Relaxed structures from a DFT study of these cases:
- MoCl5 adsorbed on a full inhibitor layer of 1-hexyne (bound by BuCCH → C6H9* + ½ H2; 5.6 per nm²) on bare TiN(100)
- the reaction MoCl5 → MoCl4* + Cl* at a full inhibitor layer of 1-hexyne (bound by BuCCH → C6H9* + ½ H2; 5.6 per nm²) on bare TiN(100)
- the reaction MoCl5 → MoCl5* (between the inhibitors) at a full inhibitor layer of 1-hexyne (bound by BuCCH → C6H9* + ½ H2; 5.6 per nm²) on bare TiN(100)
- MoCl5 adsorbed on a full inhibitor layer of 1-hexyne (bound by BuCCH → C6H9* + ½ H2; 5.6 per nm²), less one molecule per cell, on bare TiN(100)
- the reaction MoCl5 → MoCl4* + Cl* at a full inhibitor layer of 1-hexyne (bound by BuCCH → C6H9* + ½ H2; 5.6 per nm²), less one molecule per cell, on bare TiN(100)

They can include metastable forms and reference structures, such as a clean host or a free molecule. Learned potentials proposed many of the starting structures, and made any amorphous part.

A slab (C54Cl5H81MoN80Ti80, net moment 1.8 μB), relaxed in r2SCAN+rVV10 with the first 80 atoms held:
301
Lattice="13.3585 0 0 0 13.3585 0 0 0 30" pbc="T T F"
N 0 0 6
N 6.679 0 6
Ti 4.676 0.668 6
Ti 11.355 0.668 6
N 2.672 1.336 6
N 9.351 1.336 6
Ti 0.668 2.004 6
Ti 7.347 2.004 6
N 5.343 2.672 6
N 12.023 2.672 6
Ti 3.34 3.34 6
Ti 10.019 3.34 6
N 1.336 4.008 6
N 8.015 4.008 6
Ti 6.011 4.676 6
Ti 12.691 4.676 6
N 4.008 5.343 6
N 10.687 5.343 6
Ti 2.004 6.011 6
Ti 8.683 6.011 6
N 0 6.679 6
N 6.679 6.679 6
Ti 4.676 7.347 6
Ti 11.355 7.347 6
N 2.672 8.015 6
N 9.351 8.015 6
Ti 0.668 8.683 6
Ti 7.347 8.683 6
N 5.343 9.351 6
N 12.023 9.351 6
Ti 3.34 10.019 6
Ti 10.019 10.019 6
N 1.336 10.687 6
N 8.015 10.687 6
Ti 6.011 11.355 6
Ti 12.691 11.355 6
N 4.008 12.023 6
N 10.687 12.023 6
Ti 2.004 12.691 6
Ti 8.683 12.691 6
Ti 0 0 8.112
Ti 6.679 0 8.112
N 4.676 0.668 8.112
N 11.355 0.668 8.112
Ti 2.672 1.336 8.112
Ti 9.351 1.336 8.112
N 0.668 2.004 8.112
N 7.347 2.004 8.112
Ti 5.343 2.672 8.112
Ti 12.023 2.672 8.112
N 3.34 3.34 8.112
N 10.019 3.34 8.112
Ti 1.336 4.008 8.112
Ti 8.015 4.008 8.112
N 6.011 4.676 8.112
N 12.691 4.676 8.112
Ti 4.008 5.343 8.112
Ti 10.687 5.343 8.112
N 2.004 6.011 8.112
N 8.683 6.011 8.112
Ti 0 6.679 8.112
Ti 6.679 6.679 8.112
N 4.676 7.347 8.112
N 11.355 7.347 8.112
Ti 2.672 8.015 8.112
Ti 9.351 8.015 8.112
N 0.668 8.683 8.112
N 7.347 8.683 8.112
Ti 5.343 9.351 8.112
Ti 12.023 9.351 8.112
N 3.34 10.019 8.112
N 10.019 10.019 8.112
Ti 1.336 10.687 8.112
Ti 8.015 10.687 8.112
N 6.011 11.355 8.112
N 12.691 11.355 8.112
Ti 4.008 12.023 8.112
Ti 10.687 12.023 8.112
N 2.004 12.691 8.112
N 8.683 12.691 8.112
N 6.681 0.002 10.245
N 13.357 0.001 10.245
Ti 4.682 0.67 10.232
Ti 11.353 0.675 10.23
N 2.673 1.341 10.249
Ti 0.662 2.007 10.23
Ti 7.343 2.006 10.233
N 12.023 2.674 10.245
Ti 3.337 3.334 10.236
Ti 10.02 3.342 10.231
N 8.016 4.009 10.248
Ti 6.013 4.68 10.234
Ti 12.691 4.68 10.233
Ti 2.014 6.014 10.24
Ti 8.683 6.011 10.231
N 0 6.672 10.249
Ti 4.668 7.343 10.24
Ti 11.35 7.352 10.232
N 9.349 8.016 10.243
Ti 0.66 8.647 10.229
Ti 7.342 8.686 10.232
N 12.023 9.352 10.244
Ti 3.373 10.005 10.232
Ti 10.015 10.014 10.229
Ti 6.009 11.364 10.232
Ti 12.657 11.366 10.219
N 4.006 12.024 10.249
N 10.679 12.025 10.247
Ti 2.014 12.722 10.222
Ti 8.687 12.693 10.233
N 9.348 1.34 10.251
N 5.343 2.676 10.253
N 1.336 4.01 10.254
N 4.008 5.341 10.253
N 10.686 5.345 10.252
N 6.678 6.682 10.253
N 2.671 8.016 10.253
N 5.348 9.351 10.25
N 1.336 10.685 10.251
N 8.013 10.69 10.253
Ti 13.353 0.001 12.248
Ti 12.019 9.36 12.249
Ti 1.332 10.685 12.232
N 4.685 0.673 12.31
N 11.344 0.664 12.301
Ti 9.347 1.345 12.257
N 0.68 2.004 12.311
N 7.338 2 12.311
Ti 5.34 2.678 12.26
N 3.328 3.324 12.321
N 10.035 3.342 12.307
Ti 1.337 4.005 12.26
N 6.03 4.679 12.308
N 12.681 4.657 12.307
Ti 10.684 5.346 12.259
N 2.014 6.01 12.335
N 8.676 6.006 12.313
Ti 6.681 6.686 12.26
N 4.669 7.339 12.323
N 11.356 7.353 12.305
Ti 2.671 8.021 12.275
N 0.663 8.688 12.341
N 7.365 8.687 12.299
N 10.011 10.019 12.317
Ti 8.015 10.69 12.258
N 6.007 11.356 12.31
N 12.706 11.354 12.301
Ti 4.003 12.034 12.256
N 1.986 12.669 12.305
N 8.689 12.696 12.323
N 3.336 10.029 12.357
Ti 6.677 0.008 12.532
Ti 2.663 1.331 12.524
Ti 12.018 2.684 12.533
Ti 8.011 4.022 12.529
Ti 4.007 5.354 12.544
Ti 13.348 6.682 12.511
Ti 9.349 8.029 12.528
Ti 5.346 9.372 12.527
Ti 10.677 12.039 12.523
C 2.725 0.935 14.541
C 8.171 3.778 14.549
C 4.186 5.063 14.55
C 13.276 6.436 14.53
C 9.392 7.847 14.548
C 5.559 9.19 14.535
C 10.875 11.911 14.549
C 12.127 2.429 14.555
C 6.729 13.217 14.561
H 1.948 8.007 14.764
H 13.09 9.331 14.779
H 0.674 10.831 14.949
H 2.877 9.534 15
C 2.882 0.244 15.548
C 8.492 3.132 15.546
C 4.493 4.387 15.531
C 2.335 8.727 15.502
C 0.172 10.022 15.512
C 11.507 11.367 15.453
C 12.388 1.787 15.571
C 9.514 7.284 15.634
C 5.775 8.59 15.587
C 13.268 6.067 15.702
C 6.864 12.865 15.731
H 3.064 8.187 16.107
H 9.524 1.519 16.322
H 5.426 2.699 16.292
C 1.192 9.27 16.343
C 12.393 10.645 16.339
H 0.033 0.181 16.393
H 3.737 11.935 16.456
H 6.607 6.967 16.557
C 12.705 0.972 16.724
C 8.856 2.313 16.681
C 4.841 3.554 16.661
H 10.345 5.721 16.693
C 3.097 12.787 16.727
C 5.977 7.833 16.798
H 8.704 11.065 16.843
C 9.679 6.573 16.879
H 0.689 8.454 16.872
H 11.851 9.851 16.865
H 7.954 1.806 17.045
H 9.209 12.724 17.035
H 11.796 0.455 17.058
H 3.92 3.126 17.079
C 13.29 5.662 17.088
H 5.013 7.418 17.122
H 1.586 9.925 17.124
H 12.805 11.294 17.122
H 2.145 12.351 17.06
C 7.066 12.449 17.101
H 1.822 4.621 17.172
H 12.716 4.731 17.197
H 8.716 6.135 17.174
H 6.361 11.644 17.34
H 6.558 4.657 17.355
C 8.497 11.981 17.407
H 10.484 3.464 17.493
H 1.947 6.346 17.481
H 4.688 0.615 17.55
H 0.918 2.182 17.57
H 7.572 9.012 17.641
C 1.335 5.46 17.68
H 12.768 6.417 17.69
H 11.194 7.852 17.732
C 9.529 3.055 17.841
C 5.621 4.27 17.771
H 6.813 13.279 17.776
C 3.744 0.185 17.896
C 13.343 1.713 17.905
C 10.236 7.413 18.034
C 6.602 8.615 17.96
H 8.911 3.908 18.139
H 5.045 5.133 18.118
H 3.103 1.028 18.177
H 12.681 2.525 18.224
H 9.563 8.252 18.232
H 5.966 9.474 18.198
H 6.554 2.521 18.604
H 10.356 1.279 18.732
H 0.86 13.284 18.723
H 10.355 10.353 18.753
H 4.53 11.75 18.781
C 5.906 3.34 18.942
H 7.357 6.858 18.932
C 8.703 11.759 18.898
H 10.857 12.035 18.88
C 9.751 2.141 19.039
Cl 3.25 8.784 19.008
C 0.248 0.767 19.069
H 11.015 5.692 19.054
C 3.972 12.639 19.098
C 1.245 5.218 19.181
C 6.752 7.735 19.192
C 10.118 11.307 19.23
H 4.973 2.864 19.26
C 10.424 6.584 19.297
H 7.979 11.023 19.261
H 12.66 0.321 19.396
H 8.784 1.733 19.357
H 3.089 4.105 19.395
H 0.587 4.36 19.369
H 8.48 12.69 19.431
H 5.765 7.356 19.479
H 3.007 12.27 19.46
H 0.76 6.082 19.649
H 9.449 6.215 19.636
H 3.257 5.841 19.694
H 7.477 4.538 19.846
C 2.598 4.98 19.831
Cl 0.421 10.167 19.833
H 5.687 0.353 19.89
H 11.377 3.275 19.928
H 1.862 1.92 19.954
C 6.539 4.051 20.129
H 12.075 7.75 20.081
H 8.358 8.854 20.134
C 10.412 2.849 20.213
C 4.716 13.336 20.228
C 0.927 1.439 20.254
H 10.266 11.182 20.303
C 11.107 7.364 20.407
C 7.368 8.461 20.377
H 5.874 4.826 20.519
H 4.147 0.829 20.609
H 9.789 3.668 20.578
H 0.289 2.21 20.692
H 10.508 8.223 20.716
H 6.735 9.295 20.69
H 6.757 3.356 20.942
H 2.502 4.811 20.905
H 1.159 0.712 21.034
H 10.585 2.164 21.045
Mo 2.271 9.2 21.033
H 4.892 12.657 21.062
H 7.471 7.797 21.237
H 11.277 6.743 21.288
Cl 0.909 7.706 22.016
Cl 4.146 8.231 22.068
Cl 2.579 11.142 22.126

A slab (C54H81N80Ti80), relaxed in r2SCAN+rVV10 with the first 80 atoms held:
295
Lattice="13.3585 0 0 0 13.3585 0 0 0 27.5" pbc="T T F"
N 0 0 6
N 6.679 0 6
Ti 4.676 0.668 6
Ti 11.355 0.668 6
N 2.672 1.336 6
N 9.351 1.336 6
Ti 0.668 2.004 6
Ti 7.347 2.004 6
N 5.343 2.672 6
N 12.023 2.672 6
Ti 3.34 3.34 6
Ti 10.019 3.34 6
N 1.336 4.008 6
N 8.015 4.008 6
Ti 6.011 4.676 6
Ti 12.691 4.676 6
N 4.008 5.343 6
N 10.687 5.343 6
Ti 2.004 6.011 6
Ti 8.683 6.011 6
N 0 6.679 6
N 6.679 6.679 6
Ti 4.676 7.347 6
Ti 11.355 7.347 6
N 2.672 8.015 6
N 9.351 8.015 6
Ti 0.668 8.683 6
Ti 7.347 8.683 6
N 5.343 9.351 6
N 12.023 9.351 6
Ti 3.34 10.019 6
Ti 10.019 10.019 6
N 1.336 10.687 6
N 8.015 10.687 6
Ti 6.011 11.355 6
Ti 12.691 11.355 6
N 4.008 12.023 6
N 10.687 12.023 6
Ti 2.004 12.691 6
Ti 8.683 12.691 6
Ti 0 0 8.112
Ti 6.679 0 8.112
N 4.676 0.668 8.112
N 11.355 0.668 8.112
Ti 2.672 1.336 8.112
Ti 9.351 1.336 8.112
N 0.668 2.004 8.112
N 7.347 2.004 8.112
Ti 5.343 2.672 8.112
Ti 12.023 2.672 8.112
N 3.34 3.34 8.112
N 10.019 3.34 8.112
Ti 1.336 4.008 8.112
Ti 8.015 4.008 8.112
N 6.011 4.676 8.112
N 12.691 4.676 8.112
Ti 4.008 5.343 8.112
Ti 10.687 5.343 8.112
N 2.004 6.011 8.112
N 8.683 6.011 8.112
Ti 0 6.679 8.112
Ti 6.679 6.679 8.112
N 4.676 7.347 8.112
N 11.355 7.347 8.112
Ti 2.672 8.015 8.112
Ti 9.351 8.015 8.112
N 0.668 8.683 8.112
N 7.347 8.683 8.112
Ti 5.343 9.351 8.112
Ti 12.023 9.351 8.112
N 3.34 10.019 8.112
N 10.019 10.019 8.112
Ti 1.336 10.687 8.112
Ti 8.015 10.687 8.112
N 6.011 11.355 8.112
N 12.691 11.355 8.112
Ti 4.008 12.023 8.112
Ti 10.687 12.023 8.112
N 2.004 12.691 8.112
N 8.683 12.691 8.112
N 6.681 0.001 10.247
N 13.356 0.002 10.245
Ti 4.682 0.668 10.233
Ti 11.352 0.675 10.23
N 2.673 1.342 10.249
Ti 0.662 2.008 10.23
Ti 7.343 2.006 10.232
N 12.023 2.676 10.248
Ti 3.337 3.333 10.235
Ti 10.021 3.342 10.23
N 8.016 4.009 10.248
Ti 6.014 4.679 10.232
Ti 12.692 4.684 10.236
Ti 2.011 6.011 10.235
Ti 8.683 6.012 10.232
Ti 4.672 7.341 10.234
Ti 11.351 7.352 10.233
N 2.671 8.016 10.249
N 9.348 8.016 10.246
Ti 0.656 8.649 10.229
Ti 7.34 8.687 10.232
N 12.022 9.353 10.246
Ti 3.373 10.009 10.228
Ti 10.015 10.013 10.23
N 1.336 10.685 10.249
Ti 6.009 11.363 10.232
Ti 12.658 11.367 10.22
N 4.006 12.025 10.249
N 10.679 12.025 10.248
Ti 2.013 12.723 10.222
Ti 8.687 12.693 10.235
N 9.348 1.34 10.251
N 5.343 2.675 10.253
N 1.335 4.01 10.253
N 4.008 5.34 10.253
N 10.686 5.347 10.252
N 0 6.674 10.251
N 6.679 6.682 10.252
N 5.348 9.351 10.251
N 8.013 10.69 10.252
Ti 13.353 0.004 12.248
Ti 1.335 10.683 12.225
N 4.683 0.673 12.313
N 11.344 0.663 12.304
Ti 9.347 1.346 12.258
N 0.68 2.005 12.311
N 7.337 1.998 12.31
Ti 5.339 2.679 12.261
N 3.326 3.323 12.316
N 10.037 3.344 12.306
Ti 1.336 4.007 12.258
N 6.033 4.679 12.307
N 12.683 4.664 12.319
Ti 10.686 5.349 12.259
N 2.016 6.012 12.335
N 8.675 6.004 12.314
Ti 6.679 6.687 12.259
N 4.666 7.334 12.316
N 11.358 7.355 12.31
Ti 2.677 8.014 12.253
N 7.362 8.688 12.304
Ti 12.015 9.363 12.251
N 10.008 10.014 12.317
Ti 8.013 10.689 12.258
N 6.004 11.351 12.315
N 12.71 11.355 12.307
Ti 4.003 12.035 12.256
N 1.987 12.671 12.306
N 8.689 12.696 12.329
N 0.668 8.695 12.36
N 3.331 10.027 12.366
Ti 6.678 0.009 12.507
Ti 2.663 1.334 12.499
Ti 12.018 2.688 12.506
Ti 8.012 4.024 12.506
Ti 4.007 5.351 12.516
Ti 13.357 6.697 12.498
Ti 9.345 8.03 12.508
Ti 5.336 9.375 12.501
Ti 10.676 12.039 12.49
C 2.732 0.933 14.541
C 12.141 2.405 14.546
C 8.189 3.732 14.538
C 4.205 4.992 14.537
C 13.324 6.5 14.548
C 9.382 7.8 14.548
C 5.499 9.117 14.531
C 10.899 11.828 14.534
C 6.719 13.193 14.558
H 13.3 9.366 15.072
H 0.722 10.927 15.375
C 2.902 0.242 15.544
C 12.406 1.747 15.549
C 8.525 3.061 15.511
C 4.523 4.279 15.486
H 2.167 8.114 15.474
C 11.455 11.3 15.494
C 9.508 7.215 15.62
C 5.713 8.471 15.552
C 13.309 6.104 15.709
H 2.907 9.718 15.652
C 6.83 12.819 15.722
C 0.196 10.088 15.858
H 9.605 1.448 16.238
H 5.468 2.561 16.179
C 2.394 8.914 16.187
H 0.059 0.125 16.344
H 3.819 11.945 16.409
H 6.667 6.88 16.472
C 12.257 10.619 16.487
C 8.912 2.211 16.619
C 4.884 3.401 16.582
C 12.723 0.906 16.684
H 10.374 5.647 16.658
C 5.942 7.663 16.729
C 3.127 12.749 16.698
C 9.687 6.48 16.854
H 3.105 8.511 16.911
C 1.122 9.411 16.855
H 11.694 9.781 16.916
H 8.64 10.997 16.872
H 11.814 0.377 17.002
H 8.026 1.664 16.966
H 3.968 2.955 16.992
H 5.015 7.131 16.982
H 2.188 12.251 16.978
H 1.843 4.564 17.081
H 12.742 4.688 17.123
C 13.32 5.621 17.073
H 8.736 6.012 17.143
C 6.99 12.375 17.091
H 9.133 12.652 17.122
H 6.611 4.471 17.293
H 0.59 8.573 17.322
H 12.5 11.291 17.321
H 6.28 11.561 17.29
C 8.406 11.901 17.444
H 10.516 3.369 17.462
H 1.984 6.261 17.486
H 4.654 0.565 17.645
H 0.928 2.096 17.563
C 1.364 5.372 17.643
C 5.674 4.082 17.705
H 12.802 6.339 17.721
H 11.177 7.771 17.704
H 7.391 8.935 17.683
H 1.367 10.113 17.662
C 9.564 2.941 17.797
H 6.715 13.19 17.775
C 3.699 0.111 17.923
C 13.344 1.633 17.88
C 6.448 8.444 17.946
C 10.226 7.323 18.013
H 8.932 3.782 18.1
H 5.107 4.943 18.071
H 3.036 0.936 18.204
H 12.683 2.448 18.191
H 9.543 8.158 18.203
H 5.736 9.242 18.189
H 6.606 2.318 18.506
H 10.415 1.172 18.673
H 0.855 13.213 18.708
H 10.211 10.273 18.842
H 4.461 11.652 18.776
C 5.958 3.129 18.859
H 7.297 6.704 18.868
C 8.537 11.651 18.94
C 0.223 0.685 19.047
C 9.792 2.018 18.986
H 11.01 5.613 19.049
C 1.294 5.035 19.127
H 10.678 11.955 19.065
C 3.885 12.526 19.103
H 5.023 2.648 19.169
H 3.125 3.886 19.213
C 6.639 7.533 19.151
H 7.8 10.902 19.25
H 12.626 0.234 19.343
H 8.831 1.587 19.292
H 0.626 4.178 19.269
C 10.425 6.51 19.284
C 9.934 11.203 19.344
H 5.678 7.074 19.409
H 2.906 12.141 19.416
H 8.279 12.57 19.479
H 3.328 5.584 19.636
H 9.454 6.149 19.642
C 2.655 4.727 19.729
H 0.831 5.872 19.663
H 7.519 4.323 19.783
H 11.388 3.175 19.894
H 5.581 0.171 20.006
H 1.81 1.832 19.982
H 12.104 7.646 20.048
C 6.591 3.817 20.06
H 8.186 8.686 20.141
C 10.432 2.724 20.173
C 0.863 1.358 20.253
C 4.582 13.184 20.285
C 11.12 7.303 20.381
C 7.21 8.248 20.366
H 10.012 11.039 20.421
H 9.79 3.527 20.543
H 5.917 4.573 20.472
H 4.021 0.694 20.64
H 0.213 2.136 20.659
H 10.542 8.189 20.654
H 6.554 9.06 20.691
H 2.583 4.471 20.789
H 6.824 3.105 20.855
H 10.618 2.035 20.999
H 1.065 0.642 21.052
H 4.692 12.493 21.123
H 7.34 7.566 21.209
H 11.263 6.705 21.283

A slab (C54H81N80Ti80), relaxed in r2SCAN+rVV10 with the first 80 atoms held:
295
Lattice="13.3585 0 0 0 13.3585 0 0 0 27.5" pbc="T T F"
N 0 0 6
N 6.679 0 6
Ti 4.676 0.668 6
Ti 11.355 0.668 6
N 2.672 1.336 6
N 9.351 1.336 6
Ti 0.668 2.004 6
Ti 7.347 2.004 6
N 5.343 2.672 6
N 12.023 2.672 6
Ti 3.34 3.34 6
Ti 10.019 3.34 6
N 1.336 4.008 6
N 8.015 4.008 6
Ti 6.011 4.676 6
Ti 12.691 4.676 6
N 4.008 5.343 6
N 10.687 5.343 6
Ti 2.004 6.011 6
Ti 8.683 6.011 6
N 0 6.679 6
N 6.679 6.679 6
Ti 4.676 7.347 6
Ti 11.355 7.347 6
N 2.672 8.015 6
N 9.351 8.015 6
Ti 0.668 8.683 6
Ti 7.347 8.683 6
N 5.343 9.351 6
N 12.023 9.351 6
Ti 3.34 10.019 6
Ti 10.019 10.019 6
N 1.336 10.687 6
N 8.015 10.687 6
Ti 6.011 11.355 6
Ti 12.691 11.355 6
N 4.008 12.023 6
N 10.687 12.023 6
Ti 2.004 12.691 6
Ti 8.683 12.691 6
Ti 0 0 8.112
Ti 6.679 0 8.112
N 4.676 0.668 8.112
N 11.355 0.668 8.112
Ti 2.672 1.336 8.112
Ti 9.351 1.336 8.112
N 0.668 2.004 8.112
N 7.347 2.004 8.112
Ti 5.343 2.672 8.112
Ti 12.023 2.672 8.112
N 3.34 3.34 8.112
N 10.019 3.34 8.112
Ti 1.336 4.008 8.112
Ti 8.015 4.008 8.112
N 6.011 4.676 8.112
N 12.691 4.676 8.112
Ti 4.008 5.343 8.112
Ti 10.687 5.343 8.112
N 2.004 6.011 8.112
N 8.683 6.011 8.112
Ti 0 6.679 8.112
Ti 6.679 6.679 8.112
N 4.676 7.347 8.112
N 11.355 7.347 8.112
Ti 2.672 8.015 8.112
Ti 9.351 8.015 8.112
N 0.668 8.683 8.112
N 7.347 8.683 8.112
Ti 5.343 9.351 8.112
Ti 12.023 9.351 8.112
N 3.34 10.019 8.112
N 10.019 10.019 8.112
Ti 1.336 10.687 8.112
Ti 8.015 10.687 8.112
N 6.011 11.355 8.112
N 12.691 11.355 8.112
Ti 4.008 12.023 8.112
Ti 10.687 12.023 8.112
N 2.004 12.691 8.112
N 8.683 12.691 8.112
N 6.682 0.002 10.249
N 13.357 0.002 10.246
Ti 4.684 0.668 10.232
Ti 11.353 0.675 10.23
N 2.673 1.341 10.249
Ti 0.661 2.009 10.231
Ti 7.344 2.008 10.232
N 12.022 2.676 10.249
Ti 3.337 3.334 10.233
Ti 10.02 3.342 10.233
Ti 6.015 4.679 10.233
Ti 12.69 4.683 10.236
N 4.009 5.34 10.25
Ti 2.012 6.011 10.232
Ti 8.682 6.012 10.234
Ti 4.673 7.341 10.232
Ti 11.351 7.352 10.234
N 2.671 8.017 10.249
N 9.348 8.016 10.247
Ti 0.655 8.65 10.228
Ti 7.339 8.688 10.235
N 12.022 9.354 10.247
Ti 3.374 10.009 10.228
Ti 10.015 10.012 10.229
N 1.336 10.685 10.248
Ti 6.008 11.362 10.232
Ti 12.657 11.367 10.22
N 4.005 12.025 10.248
N 10.679 12.025 10.247
Ti 2.013 12.723 10.221
Ti 8.687 12.694 10.232
N 9.349 1.341 10.251
N 5.343 2.676 10.252
N 1.335 4.01 10.253
N 8.016 4.009 10.25
N 10.685 5.347 10.252
N -0.001 6.674 10.252
N 6.679 6.682 10.253
N 5.348 9.35 10.252
N 8.012 10.691 10.252
Ti 13.353 0.004 12.248
Ti 1.335 10.683 12.224
N 4.69 0.672 12.312
N 11.344 0.66 12.305
Ti 9.35 1.343 12.256
N 0.681 2.006 12.313
N 7.338 1.997 12.316
Ti 5.34 2.678 12.259
N 3.327 3.323 12.311
N 10.034 3.344 12.318
Ti 1.334 4.013 12.259
N 6.026 4.681 12.315
N 12.679 4.662 12.316
Ti 10.687 5.349 12.258
N 2.02 6.013 12.314
N 8.675 6.007 12.317
Ti 6.677 6.687 12.259
N 4.664 7.332 12.312
N 11.364 7.353 12.312
Ti 2.675 8.012 12.25
N 7.36 8.689 12.314
Ti 12.016 9.363 12.253
N 10.007 10.014 12.31
Ti 8.011 10.694 12.256
N 6 11.347 12.312
N 12.711 11.356 12.31
Ti 4.003 12.035 12.255
N 1.987 12.671 12.304
N 8.694 12.696 12.315
N 0.667 8.696 12.366
N 3.33 10.027 12.367
Ti 6.677 0.017 12.512
Ti 2.662 1.34 12.493
Ti 12.021 2.687 12.511
Ti 8.012 4.024 12.516
Ti 4.006 5.35 12.513
Ti 13.355 6.703 12.5
Ti 9.344 8.035 12.51
Ti 5.334 9.371 12.513
Ti 10.677 12.033 12.487
C 2.768 0.932 14.531
C 12.154 2.381 14.549
C 4.105 5.002 14.543
C 0.08 6.414 14.541
C 9.45 7.828 14.549
C 5.456 9.069 14.546
C 10.882 11.773 14.531
C 6.796 13.099 14.547
C 8.129 3.773 14.556
H 13.245 9.236 15.352
C 2.981 0.191 15.488
C 12.4 1.709 15.548
C 4.294 4.285 15.524
H 0.636 10.832 15.504
C 11.388 11.256 15.523
C 7.083 12.413 15.526
C 8.37 3.138 15.579
C 0.298 5.765 15.56
C 9.677 7.221 15.592
C 5.639 8.385 15.55
H 2.11 8.071 15.992
H 2.851 9.673 16.04
C 0.105 10.045 16.061
H 7.84 10.61 16.199
H 3.724 11.731 16.174
H 4.996 2.487 16.29
H 13.187 13.309 16.302
H 9.133 1.395 16.392
H 1.019 4.017 16.407
H 6.356 6.615 16.357
H 10.415 5.503 16.48
C 2.302 8.937 16.632
C 12.139 10.624 16.588
C 7.443 11.541 16.624
C 3.236 12.628 16.579
C 12.684 0.85 16.681
C 8.654 2.319 16.74
C 4.519 3.406 16.654
C 0.565 4.961 16.735
C 5.852 7.529 16.7
C 9.949 6.45 16.785
H 11.55 9.82 17.045
H 2.281 12.288 17.002
H 9.357 12.431 17.032
H 11.736 0.499 17.11
H 3.547 3.088 17.058
H 4.878 7.199 17.084
H 7.706 2.003 17.197
H 12.97 4.681 17.202
C 1.003 9.517 17.17
H 6.537 11.249 17.171
H 5.101 0.066 17.289
H 2.446 5.832 17.31
H 8.998 6.173 17.259
H 11.811 7.375 17.335
H 1.175 1.712 17.361
H 10.509 3.225 17.352
H 6.364 4.245 17.374
H 7.651 8.453 17.434
H 2.961 8.613 17.441
H 12.352 11.347 17.387
C 8.472 12.123 17.599
H 0.455 8.754 17.735
C 4.115 13.185 17.703
C 0.191 1.473 17.781
C 9.542 2.977 17.804
C 5.369 4.018 17.773
C 1.471 5.638 17.769
C 10.847 7.154 17.807
C 6.669 8.169 17.827
H 1.215 10.326 17.88
H 1.051 6.614 18.034
H 3.69 0.767 18.067
H 13.107 2.42 18.103
H 9.091 3.923 18.123
H 4.931 4.973 18.08
H 10.397 8.117 18.078
H 6.181 9.096 18.15
H 8.064 13.023 18.072
H 9.265 10.216 18.158
H 4.588 11.23 18.459
H 0.759 12.944 18.642
H 10.202 1.13 18.678
H 5.894 2.13 18.659
H 7.284 6.295 18.68
C 8.865 11.106 18.66
H 2.078 3.827 18.759
H 11.516 5.364 18.789
C 4.246 12.195 18.853
C 0.338 0.541 18.977
C 9.743 2.068 19.009
C 5.48 3.094 18.978
C 1.639 4.795 19.025
C 6.831 7.234 19.017
C 11.052 6.318 19.062
H 10.791 11.973 19.142
H 7.968 10.772 19.194
H 3.254 12.01 19.284
H 12.701 0.31 19.374
H 8.762 1.792 19.419
H 4.473 2.876 19.356
H 0.65 4.572 19.446
H 5.84 6.963 19.401
H 10.074 6.062 19.488
H 6.198 12.85 19.532
H 2.21 1.35 19.72
H 11.58 2.974 19.726
H 3.487 5.72 19.68
H 12.883 7.282 19.709
C 9.884 11.64 19.654
H 7.343 3.893 19.752
H 8.663 8.11 19.781
C 5.197 12.679 19.939
C 1.204 1.124 20.085
C 10.591 2.7 20.103
C 6.33 3.673 20.1
C 2.498 5.482 20.078
C 11.898 7.026 20.109
C 7.667 7.836 20.138
H 9.486 12.495 20.206
H 4.853 0.265 20.368
H 2.04 6.42 20.404
H 11.422 7.957 20.431
H 10.175 10.878 20.382
H 0.777 2.055 20.466
H 10.124 3.61 20.488
H 5.902 4.607 20.474
H 7.201 8.742 20.532
H 5.285 11.955 20.751
H 1.303 0.432 20.924
H 10.736 2.017 20.943
H 6.409 2.981 20.941
H 2.636 4.853 20.96
H 12.049 6.405 20.994
H 7.789 7.136 20.967
